Relaxed crystal structures

Sr3Au4Si4 (Immm), relaxed in r2SCAN:
{"group": "Immm", "cell": {"a": 4.385, "b": 4.51, "c": 24.744}, "sites": [["Sr", "2a", 0, 0, 0], ["Sr", "4j", 0.5, 0, 0.1478], ["Au", "4i", 0, 0, 0.2495], ["Au", "4j", 0.5, 0, 0.4033], ["Si", "4i", 0, 0, 0.4523], ["Si", "4j", 0.5, 0, 0.303]]}

Ca2GaSn (Amm2), relaxed in r2SCAN:
{"group": "Amm2", "cell": {"a": 4.336, "b": 13.758, "c": 11.347}, "sites": [["Ca", "2a", 0, 0, 0], ["Ca", "2b", 0.5, 0, 0.2781], ["Ca", "4d", 0, 0.1705, 0.5027], ["Ca", "4e", 0.5, 0.1628, 0.7817], ["Ga", "2a", 0, 0, 0.7177], ["Ga", "4e", 0.5, 0.164, 0.0635], ["Sn", "2b", 0.5, 0, 0.5679], ["Sn", "4d", 0, 0.1682, 0.2137]]}
